Relaxed crystal structures

Fe5Ir3 (P4/mmm), relaxed in r2SCAN:
{"group": "P4/mmm", "cell": {"a": 5.959, "c": 2.97}, "sites": [["Fe", "1a", 0, 0, 0], ["Fe", "4k", 0.2443, 0.2443, 0.5], ["Ir", "1c", 0.5, 0.5, 0], ["Ir", "2f", 0, 0.5, 0]]}

TcFe5 (P4/mmm), relaxed in r2SCAN:
{"group": "P4/mmm", "cell": {"a": 2.876, "c": 8.781}, "sites": [["Tc", "1a", 0, 0, 0], ["Fe", "1d", 0.5, 0.5, 0.5], ["Fe", "2g", 0, 0, 0.3376], ["Fe", "2h", 0.5, 0.5, 0.1765]]}

TcFe5 (P-3m1), relaxed in r2SCAN:
{"group": "P-3m1", "cell": {"a": 4.081, "c": 5.088}, "sites": [["Tc", "1a", 0, 0, 0], ["Fe", "1b", 0, 0, 0.5], ["Fe", "2d", "1/3", "2/3", 0.1733], ["Fe", "2d", "1/3", "2/3", 0.6618]]}
